Relaxed structures: Fm-3m Xe(100) on Pnma Sr2Sn(001)

7 cells of Xe(100) on 3 of Sr2Sn(001), with [01-3] along [1-10]; the film is strained by +4.2% and −1.5% in the plane and −1.9% along its normal. The learned potential PET-MAD placed the film on the substrate, for up to three pairs of terminations. DFT then relaxed up to 6 Å on each side of the interface, with the rest of the substrate held and the rest of the film rigid, and the same atoms of each slab alone.

The interface (Sn30Sr60Xe42), relaxed in r2SCAN+rVV10:
132
Lattice="5.3505 8.3881 0 -10.7009 8.3881 0 0 0 56" pbc="T T F"
Sr -1.338 3.938 6.981
Sr -6.688 12.326 6.981
Sr -1.338 12.326 6.981
Sn 1.337 2.15 7.722
Sr -4.02 7.216 7.695
Sr 1.33 7.216 7.695
Sn -4.013 10.538 7.722
Sn 1.337 10.538 7.722
Sr -4.02 15.604 7.695
Sr -1.341 1.193 9.395
Sr -6.691 9.581 9.395
Sr -1.341 9.581 9.395
Sn -6.693 6.256 9.612
Sn -1.343 6.256 9.612
Sn -6.693 14.644 9.612
Sr -4.014 4.05 10.467
Sr 1.336 4.05 10.467
Sr -4.014 12.438 10.467
Sr -9.363 8.209 11.833
Sr -4.013 8.209 11.833
Sr 1.338 8.209 11.833
Sn -1.338 2.107 12.58
Sn -6.688 10.495 12.58
Sn -1.338 10.495 12.58
Sr -6.688 5.503 12.915
Sr -1.338 5.503 12.915
Sr -6.688 13.891 12.915
Sr 1.338 2.885 14.401
Sr -4.013 11.273 14.401
Sr 1.338 11.273 14.401
Sn -4.013 6.281 14.735
Sn 1.338 6.281 14.735
Sn -4.013 14.669 14.735
Sr -6.688 8.567 15.482
Sr -1.338 8.567 15.482
Sr 4.013 8.567 15.482
Sr -1.338 4.373 16.872
Sr -6.688 12.761 16.872
Sr -1.338 12.761 16.872
Sn -9.363 10.475 17.619
Sn -4.013 10.475 17.619
Sn 1.338 10.475 17.619
Sr -4.013 7.079 17.954
Sr 1.338 7.079 17.954
Sr -4.013 15.467 17.954
Sr -1.338 1.309 19.44
Sr -6.688 9.697 19.44
Sr -1.338 9.697 19.44
Sn -6.688 6.301 19.774
Sn -1.338 6.301 19.774
Sn 4.013 6.301 19.774
Sr -4.013 4.015 20.521
Sr 1.338 4.015 20.521
Sr -4.013 12.403 20.521
Sr -9.363 8.209 21.911
Sr -4.013 8.209 21.911
Sr 1.338 8.209 21.911
Sn -1.338 2.107 22.658
Sn -6.688 10.495 22.658
Sn -1.338 10.495 22.658
Sr -6.688 5.503 22.992
Sr -1.338 5.503 22.992
Sr -6.688 13.891 22.992
Sr 1.338 2.885 24.478
Sr -4.013 11.273 24.478
Sr 1.338 11.273 24.478
Sn -4.013 6.281 24.813
Sn 1.338 6.281 24.813
Sn -4.013 14.669 24.813
Sr -6.688 8.567 25.56
Sr -1.338 8.567 25.56
Sr 4.013 8.567 25.56
Sr -1.345 4.365 26.942
Sr -6.689 12.757 26.934
Sr -1.34 12.753 26.947
Sn 1.337 2.156 27.785
Sn -4.012 10.542 27.792
Sn 1.328 10.548 27.794
Sr -4.014 7.196 27.992
Sr 1.328 7.203 27.99
Sr -4.013 15.594 27.988
Sr -1.343 1.196 29.632
Sr -6.687 9.577 29.639
Sr -1.34 9.564 29.646
Sn -1.341 6.233 29.718
Sn -6.693 6.253 29.713
Sn -6.693 14.642 29.698
Sr -4.016 4.464 30.394
Sr 1.344 4.457 30.357
Sr -4.013 12.854 30.367
Xe -6.705 9.881 33.599
Xe -2.08 2.683 33.69
Xe -0.513 8.831 33.662
Xe -4.371 6.283 33.794
Xe 1.685 5.16 33.912
Xe -2.919 12.302 33.879
Xe -5.148 15.902 33.87
Xe 0.971 2.12 36.825
Xe -1.36 5.715 36.789
Xe -7.424 6.938 36.808
Xe 2.5 8.153 36.828
Xe -3.641 9.287 36.781
Xe 0.188 11.705 36.797
Xe -5.948 12.872 36.822
Xe -2.104 2.725 39.826
Xe 1.717 5.121 39.826
Xe -4.397 6.32 39.826
Xe -0.576 8.716 39.826
Xe -6.691 9.915 39.826
Xe -2.869 12.311 39.826
Xe -5.162 15.906 39.826
Xe 0.953 2.126 42.827
Xe -1.34 5.721 42.827
Xe -7.455 6.919 42.827
Xe 2.482 8.117 42.827
Xe -3.633 9.316 42.827
Xe 0.189 11.712 42.827
Xe -5.926 12.91 42.827
Xe -2.116 2.692 45.883
Xe 1.706 5.089 45.883
Xe -4.409 6.287 45.883
Xe -0.587 8.684 45.883
Xe -6.702 9.882 45.883
Xe -2.88 12.279 45.883
Xe -5.173 15.874 45.883
Xe 0.951 2.115 48.997
Xe -1.342 5.71 48.997
Xe -7.457 6.909 48.997
Xe 2.48 8.107 48.997
Xe -3.635 9.305 48.997
Xe 0.187 11.702 48.997
Xe -5.928 12.9 48.997

The strained slab of Fm-3m Xe(100) alone (Xe42), relaxed in r2SCAN+rVV10:
42
Lattice="5.3505 8.3881 0 -10.7009 8.3881 0 0 0 28.8" pbc="T T F"
Xe -2.102 2.717 6.721
Xe 1.723 5.119 6.727
Xe -4.409 6.313 6.734
Xe -0.586 8.705 6.737
Xe -6.691 9.911 6.737
Xe -2.867 12.308 6.712
Xe -5.165 15.896 6.743
Xe -1.352 5.72 9.846
Xe 0.947 2.126 9.852
Xe -7.458 6.916 9.858
Xe 2.476 8.118 9.855
Xe -3.645 9.321 9.852
Xe 0.181 11.706 9.852
Xe -5.935 12.911 9.857
Xe -2.104 2.728 12.918
Xe 1.718 5.125 12.918
Xe -4.397 6.323 12.918
Xe -0.575 8.719 12.918
Xe -6.69 9.918 12.918
Xe -2.868 12.314 12.918
Xe -5.161 15.909 12.918
Xe 0.953 2.129 15.919
Xe -1.339 5.724 15.919
Xe -7.454 6.922 15.919
Xe 2.482 8.12 15.919
Xe -3.633 9.319 15.919
Xe 0.189 11.715 15.919
Xe -5.926 12.914 15.919
Xe -2.115 2.696 18.975
Xe 1.706 5.092 18.975
Xe -4.409 6.29 18.975
Xe -0.587 8.687 18.975
Xe -6.702 9.885 18.975
Xe -2.88 12.282 18.975
Xe -5.173 15.877 18.975
Xe 0.952 2.119 22.089
Xe -1.341 5.714 22.089
Xe -7.456 6.912 22.089
Xe 2.48 8.11 22.089
Xe -3.634 9.309 22.089
Xe 0.187 11.705 22.089
Xe -5.927 12.903 22.089
